Relaxed point defects in W5S20Na4 (P1)

Each is one defect in a periodic cell, named by the atoms that it adds and removes. Nearby atoms may have rearranged, and its site needn't be the most stable one. Unless it was free, the lattice is the bulk crystal's, which may come from another functional.

S in place of one Na atom (Na11S61W15, charge +3), loosely relaxed in r2SCAN+rVV10:
87
Lattice="-4.776 10.2657 0.1521 10.2508 5.1828 0.5686 -2.4253 -5.6481 -15.0517" pbc="T T T"
S -1.913 -4.076 -13.458
S -2.504 -0.986 -13.381
S 0.507 -2.008 -13.325
S -3.098 2.105 -13.332
S -0.105 1.078 -13.217
S -0.712 4.169 -13.182
S -3.679 5.179 -13.249
S 5.919 -0.961 -13.055
S 2.905 0.054 -13.128
S -1.279 7.236 -13.083
S 5.33 2.124 -12.956
S 2.308 3.145 -13.049
S 1.723 6.233 -12.978
S 4.733 5.225 -12.892
S 4.153 8.291 -12.854
Na -3.1 2.272 -10.535
Na 4.253 3.484 -10.47
S -0.741 -1.394 -10.395
S 0.249 4.1 -10.187
S -1.358 8.435 -9.758
S 4.466 9.837 -9.769
S 3.132 8.308 -9.684
S 0.644 -0.11 -9.532
S 0.133 9.817 -9.399
S 6.366 4.942 -9.317
S -2.397 -1.451 -9.165
S 1.791 5.077 -9.246
S -1.24 3.617 -8.849
S -2.798 5.169 -8.759
S -4.58 4.241 -8.574
S 1.951 -1.394 -8.531
S 1.627 8.843 -8.352
S 2.861 3.75 -8.093
Na 2.852 11.335 -7.445
Na -1.299 0.291 -7.15
Na 5.048 5.094 -6.799
S 5.332 2.201 -6.466
S -0.961 6.999 -6.5
Na 1.17 5.121 -6.351
Na -0.884 10.023 -6.407
S 6.854 7.225 -6.001
Na -2.471 4.727 -5.945
S 0.636 2.018 -5.833
S 2.626 7.43 -5.594
S 4.77 12.277 -5.513
S 1.82 0.672 -4.832
S 6.342 1.96 -4.676
S 8.043 3.101 -4.707
S -0.844 2.748 -4.568
S 3.378 5.843 -4.527
S -0.511 7.299 -4.534
S 1.219 8.489 -4.52
Na 3.441 2.881 -4.326
Na -3.356 8.161 -4.272
S 7.712 6.75 -4.181
S 5.564 10.96 -4.159
Na 4.918 8.144 -4.005
S 0.618 1.686 -1.529
S 0.033 4.757 -1.462
S -2.966 5.767 -1.536
S -3.57 8.859 -1.468
S 3.043 3.748 -1.382
S -0.547 7.835 -1.372
S 6.058 2.743 -1.3
S 2.457 6.83 -1.295
S -1.146 10.935 -1.33
S 5.463 5.824 -1.209
S 1.872 9.915 -1.239
S 8.455 4.806 -1.13
S 4.869 8.892 -1.113
S 4.265 11.98 -1.055
S 7.87 7.885 -1.012
W -0.631 2.998 0.04
W 2.368 1.973 0.098
W -1.226 6.067 0.106
W 1.773 5.066 0.181
W 1.198 8.146 0.249
W -1.814 9.169 0.158
W 4.792 4.05 0.261
W 0.596 11.233 0.312
W 7.193 6.11 0.448
W 4.188 7.12 0.362
W 3.595 10.219 0.429
W 6.607 9.197 0.531
W 3.014 13.296 0.504
W 6.007 12.268 0.581
W 5.421 15.366 0.663

S in place of one Na atom (Na11S61W15, charge +2, atomic moments summing to 0.6 μB), loosely relaxed in r2SCAN+rVV10:
87
Lattice="-4.776 10.2657 0.1521 10.2508 5.1828 0.5686 -2.4253 -5.6481 -15.0517" pbc="T T T"
S -1.885 -4.037 -13.437
S -2.478 -0.956 -13.355
S 0.543 -1.98 -13.285
S -3.068 2.13 -13.28
S -0.062 1.1 -13.174
S -3.653 5.21 -13.2
S 2.946 0.083 -13.095
S -0.66 4.209 -13.111
S 5.958 -0.927 -13.024
S 2.356 3.169 -13.032
S -1.238 7.272 -13.039
S 5.365 2.156 -12.936
S 4.768 5.247 -12.866
S 1.762 6.26 -12.942
S 4.185 8.323 -12.813
Na -2.856 2.641 -10.471
S -0.907 -1.742 -10.424
Na 4.629 3.547 -10.349
S 0.696 3.194 -10.127
S 0.537 -0.415 -9.758
S 2.104 4.643 -9.659
S 2.96 8.174 -9.695
S 3.99 9.947 -9.694
S -1.572 8.021 -9.599
S 6.546 5.213 -9.278
S -0.078 9.434 -9.35
S -3.144 5.116 -9.166
S -0.745 3.287 -8.725
S 7.743 3.689 -8.598
S -4.999 4.662 -8.583
S 1.727 -1.553 -8.502
S 1.451 8.478 -8.324
S 3.094 3.85 -8.021
Na -1.341 0.691 -7.627
Na 2.679 11.252 -7.28
Na 0.915 5.372 -7.133
Na 5.184 5.184 -6.731
Na -1.067 10.106 -6.494
S 5.21 2.229 -6.425
Na -2.608 4.851 -6.364
S -1.12 7.169 -6.4
S 6.826 7.37 -6.02
S 0.695 1.913 -5.857
S 2.645 7.186 -5.551
S 4.591 12.419 -5.466
S 1.824 0.639 -4.7
S -0.786 2.823 -4.706
S 6.187 1.9 -4.617
S 7.841 3.114 -4.575
Na 3.192 3.045 -4.55
S 1.268 8.323 -4.504
S 3.611 5.821 -4.367
S -0.5 7.236 -4.447
Na -3.353 8.158 -4.308
S 7.743 6.876 -4.231
S 5.503 11.038 -4.246
Na 4.944 8.249 -4.062
S 0.657 1.717 -1.502
S -2.93 5.806 -1.509
S 0.072 4.795 -1.432
S -3.526 8.887 -1.431
S 6.091 2.764 -1.256
S 3.079 3.775 -1.345
S -0.501 7.876 -1.321
S -1.105 10.962 -1.283
S 5.498 5.845 -1.177
S 2.483 6.863 -1.248
S 1.901 9.943 -1.185
S 8.493 4.829 -1.101
S 4.899 8.918 -1.091
S 7.907 7.908 -0.996
S 4.302 12.007 -1.019
W 2.403 2.004 0.135
W -0.598 3.031 0.06
W -1.191 6.102 0.139
W 1.809 5.093 0.22
W -1.778 9.2 0.205
W 4.828 4.076 0.3
W 1.235 8.179 0.311
W 4.226 7.146 0.391
W 0.631 11.261 0.367
W 7.232 6.137 0.474
W 6.645 9.225 0.547
W 3.633 10.245 0.466
W 3.051 13.324 0.54
W 6.045 12.3 0.619
W 5.458 15.396 0.692

S in place of one W atom (Na12S61W14, charge -4), relaxed in r2SCAN+rVV10:
87
Lattice="-4.776 10.2657 0.1521 10.2508 5.1828 0.5686 -2.4253 -5.6481 -15.0517" pbc="T T T"
W -2.946 -2.698 -14.859
W -3.633 0.363 -14.864
W -0.002 -3.703 -14.793
W -0.633 -0.627 -14.774
W -4.244 3.442 -14.772
W -1.216 2.433 -14.724
W -1.853 5.497 -14.639
S 7.166 0.037 -14.461
W 4.228 3.468 -14.491
W 3.633 6.535 -14.397
S -2.483 -1 -13.276
S 0.557 -2.017 -13.215
S -3.064 2.033 -13.231
S -1.719 -3.869 -13.071
S 2.921 -0.002 -13.131
S -0.065 1.038 -13.145
S -0.66 4.103 -13.102
S -3.677 5.088 -13.13
S 2.355 3.068 -13.042
S 1.731 6.179 -12.974
S -1.305 7.179 -13.018
S 5.328 2.012 -12.923
S 1.022 9.168 -12.888
S 4.755 5.113 -12.827
S 4.168 8.195 -12.739
Na -3.857 3.086 -10.62
S -0.88 -1.678 -10.447
S 0.904 3.454 -10.167
Na -1.8 8.11 -10.117
S 2.668 8.632 -9.974
S 0.653 -0.379 -9.886
Na 4.861 2.971 -9.919
S 2.411 4.81 -9.752
S -1.999 5.157 -9.78
S 4.564 0.065 -9.61
S 4.157 9.984 -9.483
S 6.466 5.213 -9.423
S -2.446 -1.293 -9.147
S -0.641 3.896 -8.883
S 1.158 9.03 -8.629
S 1.266 -1.119 -8.064
S 3.073 4.196 -7.899
S 4.869 9.262 -7.683
Na -0.875 0.782 -7.647
Na 0.934 6.046 -7.463
Na -3.182 5.42 -7.224
Na 2.776 11.159 -7.162
Na 3.482 0.18 -7.008
Na 5.305 5.474 -6.879
S -3.1 2.305 -6.734
S 5.224 2.372 -6.426
S -1.336 7.425 -6.446
S 0.949 2.119 -5.67
S 2.726 7.354 -5.459
S 4.548 12.471 -5.177
S -2.268 1.517 -4.992
S 2.076 0.73 -4.655
S -0.433 6.623 -4.749
S 1.32 11.75 -4.599
S -0.665 2.718 -4.52
S 3.878 5.951 -4.487
S 1.113 7.894 -4.282
S 7.665 2.698 -4.175
Na 3.517 3.07 -4.195
S 5.696 11.039 -4.241
Na -3.043 8.081 -4.007
Na 5.37 8.233 -4.003
S -2.921 5.697 -1.477
S 0.686 1.65 -1.41
S 8.143 4.557 -1.4
S 0.055 4.695 -1.356
S -3.55 8.782 -1.374
S 5.953 2.607 -1.278
S 3.013 3.677 -1.31
S -0.553 7.789 -1.283
S 5.414 5.739 -1.222
S 2.443 6.764 -1.236
S 1.863 9.848 -1.169
S -1.175 10.847 -1.195
S 4.901 8.821 -1.095
S 7.947 7.809 -0.968
S 4.322 11.906 -0.985
W 4.769 3.986 0.289
W 7.163 5.946 0.382
W 4.192 7.054 0.381
W 3.623 10.144 0.464
W 2.921 13.167 0.475

S in place of one W atom (Na12S61W14, charge -3, atomic moments summing to 0.8 μB), relaxed in r2SCAN+rVV10:
87
Lattice="-4.776 10.2657 0.1521 10.2508 5.1828 0.5686 -2.4253 -5.6481 -15.0517" pbc="T T T"
W -2.959 -2.66 -14.96
W 0.008 -3.723 -14.878
W -3.625 0.352 -14.89
W -0.639 -0.645 -14.807
W -4.224 3.442 -14.805
W 2.35 -1.661 -14.732
W -1.211 2.431 -14.733
W -1.831 5.507 -14.651
W 4.689 0.322 -14.569
W 1.774 1.4 -14.65
W 1.199 4.493 -14.568
S 7.2 0.019 -14.481
W 4.221 3.468 -14.485
W 0.525 7.52 -14.493
W 3.638 6.532 -14.391
S -1.833 -4.08 -13.34
S -2.484 -1.026 -13.311
S -3.065 2.026 -13.255
S 0.517 -2.06 -13.242
S -0.082 1.016 -13.159
S -3.675 5.092 -13.169
S 2.875 -0.012 -13.062
S -0.668 4.097 -13.101
S 2.355 3.066 -13.022
S -1.313 7.167 -12.989
S 5.358 2.041 -12.918
S 1.758 6.158 -12.935
S 4.772 5.115 -12.835
S 1.024 9.164 -12.811
S 4.2 8.184 -12.746
Na -3.815 3.052 -10.565
S -0.919 -1.74 -10.4
S 0.9 3.415 -10.148
Na -1.76 8.07 -10.019
S 0.613 -0.433 -9.915
S 2.676 8.59 -9.946
Na 4.859 2.954 -9.821
S -1.993 5.143 -9.789
S 2.404 4.778 -9.741
S 4.581 0.054 -9.613
S 4.16 9.956 -9.487
S 6.46 5.209 -9.438
S -2.474 -1.288 -9.122
S -0.653 3.872 -8.88
S 1.159 9.01 -8.62
S 1.252 -1.115 -8.081
S 3.067 4.19 -7.881
S 4.886 9.264 -7.685
Na -0.889 0.803 -7.646
Na 0.927 6.022 -7.446
Na -3.185 5.453 -7.231
Na 2.771 11.136 -7.154
Na 3.466 0.189 -7.008
Na 5.283 5.518 -6.889
S -3.124 2.338 -6.744
S -1.341 7.443 -6.451
S 5.222 2.374 -6.406
S 0.924 2.136 -5.675
S 2.717 7.371 -5.45
S 4.542 12.51 -5.187
S -2.299 1.567 -4.995
S -0.44 6.643 -4.752
S 2.047 0.749 -4.655
S 1.342 11.782 -4.579
S -0.688 2.764 -4.537
S 3.871 5.968 -4.476
Na 3.446 3.12 -4.277
S 1.105 7.913 -4.278
S 7.675 2.752 -4.191
S 5.683 11.086 -4.234
Na -3.039 8.123 -4.066
Na 5.315 8.29 -4.074
S 0.71 1.654 -1.498
S -2.933 5.692 -1.481
S 0.067 4.723 -1.427
S -3.529 8.763 -1.397
S 3.05 3.686 -1.335
S -0.535 7.78 -1.302
S 6.009 2.648 -1.249
S 5.432 5.74 -1.186
S 2.465 6.766 -1.233
S 1.883 9.851 -1.167
S -1.128 10.837 -1.238
S 8.364 4.651 -1.133
S 4.895 8.821 -1.078
S 7.905 7.788 -0.971
S 4.312 11.912 -0.959
